Relaxed structures from a DFT study of interstitial H near the interface of SiO2 on Si(001) (model 2)

They can include metastable forms and reference structures, such as a clean host or a free molecule. Learned potentials proposed many of the starting structures, and made any amorphous part.

A periodic cell (H7O84Si167, charge -1), relaxed in r2SCAN:
258
Lattice="12.1738 0 0 0 12.1738 0 0.0833 -0.0539 29.9199" pbc="T T T"
H 12.164 8.195 0.068
Si 9.077 7.002 0.185
Si 7.036 10.829 0.509
O 7.864 7.999 0.619
Si 4.121 5.257 0.665
Si 0.914 0.416 0.827
O 8.608 5.654 0.945
Si 10.126 2.944 1.109
O 3.886 6.814 1.053
Si 11.177 7.784 1.084
H 3.491 1.26 1.192
Si 4.884 1.778 1.225
Si 0.042 4.105 1.233
O 2.028 11.43 1.159
Si 10.871 11.693 1.236
Si 7.315 8.899 1.896
O 2.99 9.108 1.894
Si 6.139 0.077 2.212
Si 8.746 4.566 2.151
Si 1.142 2.339 2.316
Si 4.74 3.773 2.377
Si 3.555 7.658 2.411
Si 10.989 9.697 2.438
Si 12.061 6.083 2.455
Si 2.513 10.573 2.462
Si 9.944 1.154 2.578
Si 6.762 4.27 3.51
Si 5.609 8.011 3.491
Si 9.034 9.192 3.596
Si 4.361 11.504 3.617
Si 7.923 0.658 3.656
Si 2.967 3.01 3.689
Si 1.804 6.68 3.698
Si 10.273 5.429 3.788
Si 0.63 10.226 3.825
Si 11.687 1.803 3.925
Si 6.143 6.125 4.876
Si 3.686 1.165 4.983
Si 7.313 2.485 4.992
Si 9.641 7.335 5.011
Si 4.944 9.712 5.01
Si 8.493 10.983 5.018
Si 2.397 4.843 5.053
Si 10.987 3.66 5.165
Si 1.225 8.432 5.161
Si 0.076 12.095 5.158
Si 4.304 5.481 6.299
Si 1.916 0.558 6.438
Si 5.495 1.834 6.354
Si 9.12 3.036 6.425
Si 7.865 6.703 6.39
Si 11.499 7.878 6.415
Si 3.108 9.093 6.399
Si 6.708 10.352 6.406
Si 10.339 11.535 6.403
Si 0.626 4.277 6.493
Si 6.104 0.01 7.738
Si 4.886 3.662 7.717
Si 3.688 7.269 7.74
Si 9.744 1.192 7.76
Si 1.258 2.399 7.775
Si 8.506 4.876 7.761
Si 12.147 6.094 7.819
Si 7.285 8.524 7.765
Si 10.941 9.719 7.773
Si 2.5 10.912 7.785
Si 7.928 0.582 9.111
Si 11.589 1.776 9.118
Si 3.074 3.039 9.119
Si 6.694 4.25 9.124
Si 1.84 6.715 9.12
Si 5.471 7.913 9.131
Si 9.114 9.114 9.123
Si 0.626 10.325 9.111
Si 4.307 11.567 9.129
Si 10.323 5.461 9.154
Si 3.675 1.202 10.494
Si 7.294 2.389 10.465
Si 10.948 3.597 10.463
Si 2.446 4.874 10.459
Si 6.104 6.096 10.478
Si 9.731 7.314 10.492
Si 1.232 8.533 10.508
Si 4.882 9.751 10.496
Si 8.534 10.942 10.49
Si 12.2 12.129 10.507
Si 9.122 2.959 11.815
Si 0.604 4.247 11.789
Si 4.277 5.481 11.819
Si 6.706 10.363 11.847
Si 1.864 0.562 11.874
Si 5.491 1.79 11.868
Si 7.916 6.727 11.854
Si 11.55 7.935 11.855
Si 3.051 9.184 11.868
Si 10.369 11.5 11.871
Si 1.251 2.437 13.139
Si 8.505 4.822 13.095
Si 12.126 6.066 13.132
Si 3.692 7.333 13.143
Si 9.716 1.132 13.211
Si 4.907 3.655 13.177
Si 7.358 8.596 13.225
Si 10.984 9.718 13.325
Si 6.041 12.124 13.264
Si 2.435 10.942 13.35
Si 1.804 6.734 14.38
Si 11.601 1.791 14.453
Si 3.084 3.034 14.5
Si 6.744 4.264 14.53
Si 10.274 5.424 14.469
Si 5.522 7.955 14.513
Si 7.875 0.514 14.601
Si 9.142 9.161 14.71
Si 0.602 10.343 14.768
Si 4.273 11.498 14.75
Si 2.543 4.976 15.692
Si 10.971 3.595 15.782
Si 6.355 6.198 15.819
Si 7.401 2.441 15.854
Si 9.406 7.108 15.877
Si 12.149 0.14 16.021
Si 3.669 1.278 15.961
Si 1.16 8.344 15.974
Si 4.864 9.565 16.116
Si 8.491 10.981 16.162
O 7.87 6.649 16.441
Si 0.612 4.478 16.952
Si 4.222 6.026 17.032
Si 11.489 7.284 17.136
Si 5.566 1.984 17.198
Si 9.35 2.598 17.192
Si 10.103 0.27 17.259
Si 1.797 0.903 17.343
Si 3.212 8.22 17.288
Si 6.75 9.952 17.547
O 12.128 5.849 17.606
O 5.307 3.323 18.086
O 6.032 0.842 18.248
H 2.161 11.946 18.234
Si 1.454 2.989 18.51
O 11.337 8.083 18.536
O 9.128 3.37 18.649
Si 4.26 4.395 18.703
O 3 8.533 18.891
O 2.881 3.6 19.042
Si 6.017 11.603 19.02
O 9.887 10.154 19.187
O 8.835 7.831 19.427
Si 7.283 8.382 19.35
Si 10.476 11.645 19.418
O 6.248 7.117 19.484
Si 10.241 8.635 19.564
O 4.517 11.378 19.607
O 0.458 2.897 19.785
O 12.046 11.656 19.874
O 4.87 4.934 20.1
Si 8.891 3.211 20.25
O 7.053 11.694 20.267
O 7.882 1.978 20.504
Si 2.937 8.334 20.5
H 7.063 9.193 20.57
O 9.634 0.067 20.669
Si 5.377 6.365 20.65
O 2.311 0.025 20.794
O 1.439 7.915 20.936
Si 8.104 0.468 21.04
O 10.303 2.888 20.965
O 8.229 4.506 20.966
O 4.069 7.269 20.988
O 10.971 8.655 20.994
Si 3.645 11.28 20.963
Si 11.887 2.738 21.203
O 3.244 9.742 21.211
Si 0.739 12.086 21.189
Si 12.201 7.899 21.733
O 0.147 1.294 21.778
O 11.727 6.359 21.793
O 6.313 6.018 21.93
O 4.548 11.745 22.206
O 0.146 3.841 22.28
Si 7.331 4.797 22.305
O 0.655 10.962 22.318
H 7.914 0.348 22.485
O 6.554 3.434 22.726
Si 12.018 5.273 22.945
O 0.134 8.611 23.192
O 8.247 5.228 23.57
Si 12.217 10.187 23.585
O 4.929 1.601 23.735
O 1.159 5.781 23.71
Si 4.597 0.029 23.752
O 10.695 10.698 23.787
O 10.812 5.279 23.994
Si 6.102 2.65 24.08
O 3.153 11.893 24.419
Si 9.419 4.791 24.614
O 5.736 11.441 24.581
O 9.527 3.183 24.738
O 7.328 1.837 24.755
O 8.195 10.595 24.82
O 6.213 8.916 24.944
O 0.965 10.489 24.891
O 3.247 5.243 25.009
O 5.638 6.326 25.05
Si 9.715 11.088 25.028
O 9.657 0.533 25.132
O 5.493 3.743 25.083
Si 1.662 5.411 25.188
Si 8.813 1.897 25.436
Si 6.69 10.408 25.357
Si 2.388 10.98 25.509
O 0.974 3.992 25.609
Si 4.736 5.072 25.556
Si 6.048 7.634 25.901
O 3.298 9.711 25.931
O 9.218 5.53 26.042
O 1.269 6.629 26.184
O 10.335 10.196 26.222
O 2.902 2.503 26.434
Si 1.36 2.895 26.743
O 7.46 7.415 26.664
O 0.423 1.552 26.837
H 3.302 1.72 26.822
O 2.17 11.835 26.867
O 8.713 2.159 26.992
O 4.856 7.89 26.969
O 6.572 10.581 26.977
O 4.649 5.06 27.166
Si 8.288 6.138 27.224
Si 3.717 8.97 27.326
O 11.991 8.476 27.499
O 7.222 5.008 27.631
Si 1.066 7.411 27.591
Si 11.124 9.868 27.581
Si 0.887 0.233 27.69
O 2.404 8.265 27.946
O 12.072 11.155 27.857
O 5.69 2.891 28.108
O 1.186 3.666 28.138
Si 5.796 4.498 28.154
O 5.271 0.296 28.264
O 9.311 0.208 28.383
O 4.379 10.013 28.377
Si 5.751 10.904 28.372
O 9.163 6.639 28.499
Si 8.806 1.899 28.622
O 0.893 6.243 28.718
O 10.008 9.821 28.769
H 8.354 3.316 28.937
Si 5.874 1.598 29.061
O 1.287 0.74 29.176
Si 1.321 4.763 29.293
O 7.419 1.299 29.39
O 10.191 2.203 29.546
Si 9.384 11.21 29.48
O 5.508 5.11 29.619
O 2.885 4.739 29.767

A periodic cell (H7O84Si167, charge -1), relaxed in r2SCAN:
258
Lattice="12.1738 0 0 0 12.1738 0 0.0833 -0.0539 29.9199" pbc="T T T"
H 12.096 8.209 0.084
Si 9.025 7.017 0.262
Si 7.029 10.731 0.562
Si 4.106 5.283 0.666
Si 0.935 0.432 0.821
O 8.706 5.527 0.847
O 7.779 7.815 0.951
Si 10.047 3 1.098
O 3.908 6.834 1.094
Si 11.132 7.799 1.123
H 3.534 1.237 1.185
Si 4.92 1.771 1.246
Si 12.168 4.118 1.209
O 2.04 11.447 1.17
Si 10.906 11.67 1.267
O 2.976 9.123 1.913
Si 7.282 8.887 2.067
Si 6.159 0.06 2.227
Si 8.734 4.613 2.199
Si 1.123 2.368 2.294
Si 4.731 3.785 2.369
Si 3.539 7.675 2.439
Si 9.923 1.162 2.508
Si 12.04 6.094 2.46
Si 10.992 9.693 2.493
Si 2.509 10.589 2.478
Si 6.733 4.317 3.519
Si 5.553 8.05 3.581
Si 4.354 11.522 3.631
Si 7.929 0.683 3.656
Si 2.95 3.032 3.678
Si 1.782 6.691 3.706
Si 9.037 9.245 3.677
Si 10.258 5.483 3.813
Si 11.649 1.838 3.885
Si 0.631 10.255 3.852
Si 6.118 6.148 4.912
Si 3.669 1.193 4.979
Si 7.302 2.517 4.983
Si 2.383 4.858 5.056
Si 9.632 7.371 5.054
Si 4.908 9.756 5.065
Si 8.49 11.037 5.063
Si 0.047 12.138 5.149
Si 10.961 3.684 5.157
Si 1.212 8.447 5.175
Si 5.483 1.857 6.348
Si 4.28 5.496 6.317
Si 1.894 0.587 6.431
Si 9.104 3.056 6.427
Si 7.849 6.722 6.413
Si 11.493 7.902 6.441
Si 3.078 9.115 6.431
Si 6.695 10.386 6.43
Si 10.337 11.572 6.43
Si 0.607 4.291 6.488
Si 6.086 0.041 7.749
Si 4.872 3.676 7.723
Si 9.732 1.222 7.776
Si 1.241 2.42 7.778
Si 8.492 4.89 7.77
Si 12.135 6.104 7.824
Si 3.668 7.285 7.755
Si 7.269 8.546 7.777
Si 10.931 9.744 7.788
Si 2.467 10.942 7.792
Si 7.913 0.601 9.119
Si 11.578 1.796 9.128
Si 3.059 3.051 9.122
Si 6.679 4.262 9.13
Si 1.824 6.724 9.129
Si 5.455 7.927 9.138
Si 9.1 9.13 9.128
Si 0.608 10.347 9.126
Si 4.285 11.587 9.128
Si 10.311 5.472 9.159
Si 3.658 1.214 10.497
Si 7.28 2.402 10.472
Si 10.936 3.612 10.473
Si 2.432 4.883 10.464
Si 6.087 6.108 10.48
Si 9.716 7.325 10.491
Si 1.215 8.545 10.51
Si 4.862 9.767 10.493
Si 8.516 10.954 10.491
Si 12.181 12.145 10.517
Si 9.108 2.966 11.819
Si 0.594 4.255 11.795
Si 4.263 5.487 11.822
Si 6.689 10.37 11.844
Si 1.851 0.567 11.875
Si 5.477 1.797 11.869
Si 7.901 6.735 11.851
Si 11.534 7.943 11.853
Si 3.036 9.191 11.866
Si 10.35 11.506 11.872
Si 1.243 2.439 13.136
Si 8.487 4.83 13.092
Si 12.11 6.075 13.13
Si 3.675 7.34 13.142
Si 9.697 1.134 13.21
Si 4.894 3.659 13.177
Si 7.342 8.6 13.22
Si 10.965 9.72 13.322
Si 2.419 10.943 13.347
Si 6.025 12.126 13.26
Si 11.593 1.782 14.437
Si 1.786 6.74 14.378
Si 3.075 3.03 14.498
Si 6.731 4.265 14.528
Si 10.258 5.427 14.461
Si 5.508 7.954 14.508
Si 7.858 0.51 14.599
Si 9.125 9.159 14.707
Si 4.259 11.494 14.741
Si 0.587 10.335 14.76
Si 10.96 3.588 15.75
Si 2.53 4.976 15.676
Si 7.387 2.438 15.847
Si 6.337 6.196 15.817
Si 9.388 7.105 15.875
Si 12.138 0.128 16.003
Si 3.661 1.269 15.956
Si 1.138 8.342 15.979
Si 4.848 9.563 16.105
Si 8.474 10.973 16.16
O 7.853 6.647 16.437
Si 0.598 4.462 16.921
Si 4.2 6.021 17.023
Si 11.469 7.266 17.14
Si 10.098 0.254 17.244
Si 5.557 1.974 17.196
Si 9.355 2.575 17.156
Si 1.786 0.879 17.325
Si 3.199 8.221 17.276
Si 6.728 9.942 17.541
O 12.113 5.827 17.581
O 5.274 3.311 18.079
O 6.046 0.837 18.241
H 2.151 11.924 18.219
Si 1.42 2.96 18.473
O 9.164 3.343 18.61
O 11.308 8.021 18.56
Si 4.216 4.378 18.685
O 3.002 8.553 18.874
O 2.839 3.577 19.018
Si 6.016 11.598 19.016
O 9.907 10.137 19.14
Si 7.237 8.365 19.348
O 8.796 7.838 19.435
Si 10.496 11.624 19.402
O 6.211 7.092 19.463
Si 10.214 8.62 19.564
O 4.519 11.403 19.613
O 0.391 2.851 19.719
O 12.065 11.636 19.858
O 4.801 4.922 20.084
Si 8.879 3.186 20.201
O 7.07 11.655 20.251
O 7.902 1.927 20.442
Si 2.924 8.351 20.483
Si 5.331 6.346 20.632
H 6.991 9.171 20.564
O 9.655 0.027 20.663
O 2.32 0.04 20.804
O 8.121 4.464 20.831
O 1.414 7.968 20.899
Si 8.122 0.435 21.018
O 10.275 2.92 20.975
O 4.034 7.267 20.97
O 10.933 8.657 20.999
Si 3.653 11.289 20.974
Si 11.866 2.736 21.168
O 3.249 9.75 21.2
Si 0.744 12.087 21.18
O 0.122 1.29 21.749
O 11.764 6.361 21.748
Si 12.187 7.912 21.713
O 6.262 5.967 21.899
O 0.198 3.847 22.2
Si 7.297 4.744 22.219
O 4.565 11.72 22.221
O 0.667 10.966 22.311
H 7.928 0.342 22.465
O 6.552 3.376 22.704
Si 12.053 5.266 22.894
O 0.12 8.614 23.176
O 8.308 5.173 23.379
Si 12.232 10.188 23.579
O 1.181 5.769 23.685
O 4.996 1.515 23.784
O 10.726 10.738 23.799
Si 4.623 12.127 23.785
O 10.843 5.248 23.92
Si 6.12 2.623 24.082
O 3.157 11.87 24.423
Si 9.415 4.831 24.521
O 5.708 11.273 24.604
O 9.542 3.214 24.726
O 7.355 1.847 24.8
O 8.223 10.691 24.787
O 0.981 10.458 24.885
O 3.267 5.245 24.982
O 5.665 6.335 24.976
Si 9.746 11.127 25.034
O 5.476 3.723 25.054
O 6.485 8.794 25.073
O 9.712 0.574 25.193
Si 1.683 5.408 25.167
Si 8.856 1.941 25.425
Si 6.769 10.34 25.385
Si 4.772 5.1 25.492
Si 2.407 10.94 25.507
O 1.024 3.977 25.601
O 9.084 5.67 25.814
O 3.333 9.674 25.89
Si 6.186 7.495 26
O 1.284 6.624 26.17
O 10.322 10.224 26.242
O 2.943 2.417 26.572
O 0.487 1.562 26.82
Si 1.421 2.913 26.766
O 7.391 7.04 26.902
O 4.901 7.873 26.944
O 2.165 11.733 26.891
O 8.772 2.197 27.012
O 6.688 10.58 27.006
H 3.678 2.685 27.14
O 4.7 5.118 27.108
Si 3.773 8.945 27.282
Si 8.53 5.814 27.406
O 12.048 8.532 27.483
Si 1.099 7.434 27.565
Si 11.143 9.891 27.582
Si 0.928 0.237 27.675
O 7.299 4.698 27.774
H 9.6 4.866 27.883
O 2.453 8.26 27.923
O 12.019 11.231 27.872
O 5.35 2.907 28.112
O 1.197 3.701 28.145
Si 5.774 4.5 28.14
O 5.46 0.277 28.315
O 4.429 10.022 28.323
Si 5.826 10.858 28.373
O 9.236 0.132 28.497
Si 8.851 1.711 28.528
O 9.049 6.947 28.6
O 0.889 6.291 28.713
O 10.038 9.804 28.787
Si 5.831 1.676 29.05
O 1.299 0.751 29.174
O 7.428 1.823 29.283
Si 1.29 4.811 29.29
O 9.879 2.567 29.433
O 5.463 5.135 29.598
Si 9.391 11.095 29.592
O 2.838 4.788 29.811

A periodic cell (H7O84Si167, charge -1), relaxed in r2SCAN:
258
Lattice="12.1738 0 0 0 12.1738 0 0.0833 -0.0539 29.9199" pbc="T T T"
H 0.017 8.222 0.095
Si 9.107 7.006 0.188
Si 7.017 10.795 0.502
Si 4.027 5.345 0.586
O 7.897 8.015 0.615
Si 0.921 0.432 0.819
O 8.625 5.67 0.966
Si 9.952 3.023 1.087
O 3.609 6.833 1.067
Si 11.193 7.792 1.093
H 3.533 1.254 1.171
Si 4.917 1.807 1.171
Si 12.119 4.096 1.197
O 2.024 11.452 1.173
Si 10.899 11.66 1.272
Si 7.311 8.881 1.896
O 2.941 9.142 1.946
Si 6.135 0.095 2.187
Si 8.689 4.639 2.23
Si 1.099 2.364 2.284
Si 4.707 3.826 2.281
Si 3.462 7.673 2.441
Si 9.89 1.166 2.485
Si 12.03 6.073 2.457
Si 10.99 9.676 2.481
Si 2.491 10.613 2.493
Si 6.686 4.303 3.503
Si 5.564 8.006 3.46
Si 7.902 0.673 3.633
Si 2.953 3.047 3.629
Si 9.011 9.203 3.608
Si 4.353 11.537 3.608
Si 1.745 6.692 3.74
Si 10.248 5.473 3.818
Si 11.622 1.833 3.866
Si 0.613 10.255 3.857
Si 6.101 6.147 4.88
Si 3.658 1.206 4.95
Si 7.281 2.507 4.964
Si 2.375 4.845 5.047
Si 9.616 7.367 5.038
Si 4.921 9.724 4.985
Si 8.47 11.005 5.011
Si 0.02 12.138 5.139
Si 10.952 3.673 5.154
Si 1.186 8.453 5.189
Si 5.468 1.853 6.334
Si 4.272 5.496 6.3
Si 1.882 0.59 6.405
Si 9.085 3.051 6.411
Si 7.83 6.717 6.392
Si 11.467 7.904 6.442
Si 3.091 9.108 6.393
Si 6.68 10.365 6.391
Si 10.308 11.556 6.404
Si 0.601 4.28 6.481
Si 6.075 0.025 7.719
Si 4.867 3.676 7.709
Si 3.664 7.286 7.739
Si 9.712 1.212 7.755
Si 1.234 2.412 7.77
Si 8.481 4.888 7.754
Si 12.125 6.1 7.813
Si 7.26 8.542 7.761
Si 10.913 9.746 7.785
Si 2.47 10.938 7.759
Si 7.898 0.593 9.102
Si 11.566 1.787 9.11
Si 3.055 3.05 9.11
Si 6.673 4.26 9.119
Si 10.302 5.468 9.147
Si 1.818 6.725 9.115
Si 5.449 7.926 9.128
Si 9.087 9.13 9.124
Si 0.608 10.345 9.104
Si 4.278 11.584 9.11
Si 3.656 1.214 10.486
Si 7.273 2.398 10.46
Si 10.929 3.607 10.458
Si 2.43 4.884 10.453
Si 6.087 6.107 10.471
Si 9.713 7.324 10.485
Si 1.213 8.546 10.498
Si 4.857 9.768 10.483
Si 8.509 10.957 10.486
Si 12.181 12.143 10.503
Si 9.105 2.963 11.808
Si 0.589 4.254 11.783
Si 4.264 5.487 11.812
Si 7.9 6.733 11.848
Si 11.534 7.943 11.847
Si 6.683 10.374 11.839
Si 1.848 0.572 11.867
Si 5.473 1.797 11.864
Si 3.033 9.192 11.859
Si 10.351 11.508 11.864
Si 1.239 2.445 13.134
Si 8.492 4.827 13.089
Si 12.114 6.074 13.126
Si 3.68 7.34 13.134
Si 9.703 1.139 13.207
Si 4.894 3.663 13.174
Si 7.342 8.603 13.213
Si 10.971 9.725 13.316
Si 2.422 10.949 13.341
Si 6.027 12.132 13.261
Si 11.592 1.793 14.447
Si 1.796 6.736 14.372
Si 3.073 3.039 14.495
Si 6.737 4.264 14.527
Si 10.264 5.424 14.463
Si 5.511 7.958 14.505
Si 7.865 0.517 14.598
Si 9.129 9.163 14.697
Si 4.261 11.5 14.744
Si 0.593 10.347 14.759
Si 2.534 4.981 15.69
Si 10.966 3.596 15.777
Si 6.347 6.2 15.811
Si 7.399 2.442 15.855
Si 9.397 7.111 15.866
Si 12.144 0.14 16.014
Si 3.662 1.281 15.952
Si 1.159 8.348 15.964
Si 4.859 9.567 16.11
Si 8.484 10.978 16.154
O 7.862 6.653 16.431
Si 0.603 4.485 16.952
Si 4.219 6.024 17.029
Si 11.485 7.294 17.12
Si 5.56 1.98 17.191
Si 9.356 2.59 17.191
Si 10.101 0.254 17.257
Si 1.792 0.91 17.334
Si 3.213 8.218 17.282
Si 6.75 9.945 17.54
O 12.115 5.858 17.6
O 5.3 3.319 18.078
O 6.023 0.835 18.237
H 2.158 11.956 18.228
Si 1.452 2.992 18.507
O 11.34 8.114 18.507
O 9.158 3.364 18.647
Si 4.262 4.394 18.704
O 3.014 8.522 18.887
O 2.878 3.606 19.039
Si 6.023 11.597 19.014
O 9.872 10.141 19.235
Si 7.293 8.367 19.337
O 8.843 7.806 19.395
Si 10.477 11.631 19.42
O 6.257 7.106 19.48
Si 10.243 8.614 19.561
O 4.528 11.361 19.604
O 0.46 2.878 19.781
O 12.052 11.633 19.857
O 4.884 4.921 20.099
Si 8.914 3.212 20.249
O 7.066 11.699 20.254
O 7.894 1.986 20.495
Si 2.953 8.316 20.496
H 7.091 9.183 20.556
O 9.646 0.081 20.664
Si 5.396 6.35 20.654
O 2.32 0.001 20.784
O 1.452 7.906 20.924
Si 8.113 0.476 21.03
O 10.318 2.887 20.978
O 8.256 4.514 20.95
O 4.084 7.252 20.985
O 10.969 8.574 20.991
Si 3.656 11.259 20.961
Si 11.902 2.714 21.207
O 3.258 9.722 21.208
Si 0.748 12.058 21.174
Si 12.223 7.861 21.734
O 0.148 1.259 21.765
O 11.812 6.308 21.82
O 6.342 6.005 21.927
O 4.557 11.714 22.205
O 0.194 3.791 22.292
Si 7.388 4.808 22.31
O 0.661 10.924 22.292
H 7.92 0.354 22.476
O 6.647 3.434 22.757
Si 12.123 5.227 22.972
O 0.14 8.586 23.188
O 8.35 5.264 23.532
Si 0.069 10.164 23.576
O 5.006 1.556 23.695
O 1.298 5.69 23.71
Si 4.623 -0.002 23.752
O 10.727 10.698 23.797
O 10.925 5.257 24.032
Si 6.139 2.632 24.081
O 3.176 11.889 24.424
Si 9.495 4.823 24.608
O 5.745 11.375 24.574
O 9.555 3.204 24.729
O 7.363 1.823 24.787
O 8.222 10.633 24.819
O 1.002 10.461 24.869
O 5.758 6.273 25.018
O 6.331 8.865 24.975
Si 9.747 11.096 25.03
O 5.474 3.689 25.064
O 9.704 0.546 25.166
O 3.343 5.281 25.203
Si 1.75 5.351 25.221
Si 8.859 1.915 25.41
Si 6.726 10.38 25.363
Si 2.429 10.941 25.498
O 1.105 3.896 25.583
Si 4.871 5.054 25.658
Si 6.116 7.567 25.911
O 3.349 9.665 25.874
O 9.293 5.562 26.029
O 1.209 6.551 26.176
O 10.34 10.215 26.244
O 2.946 2.356 26.737
O 0.496 1.501 26.8
Si 1.427 2.859 26.796
O 7.474 7.339 26.756
O 4.867 7.831 26.903
O 2.193 11.703 26.896
O 8.796 2.193 26.993
O 6.609 10.587 26.984
H 3.741 2.692 27.193
O 4.957 5.057 27.234
Si 8.349 6.068 27.259
Si 3.738 8.904 27.267
O 12.007 8.469 27.469
Si 1.059 7.378 27.559
Si 11.155 9.857 27.58
Si 0.949 0.194 27.677
O 7.42 4.845 27.68
O 2.414 8.213 27.878
O 12.077 11.153 27.884
O 5.362 2.829 27.965
O 1.033 3.68 28.122
O 5.202 0.213 28.305
Si 5.999 4.378 28.41
O 4.404 9.916 28.35
Si 5.736 10.853 28.361
O 9.473 0.133 28.46
Si 8.833 1.626 28.487
O 9.24 6.624 28.516
O 0.854 6.26 28.728
O 10.038 9.76 28.776
Si 5.767 1.612 28.947
O 7.368 1.364 29.078
O 1.283 0.74 29.171
Si 1.246 4.764 29.278
O 9.652 2.65 29.434
O 5.368 5.447 29.548
H 6.763 3.686 29.559
Si 9.425 11.087 29.564
O 2.808 4.687 29.737
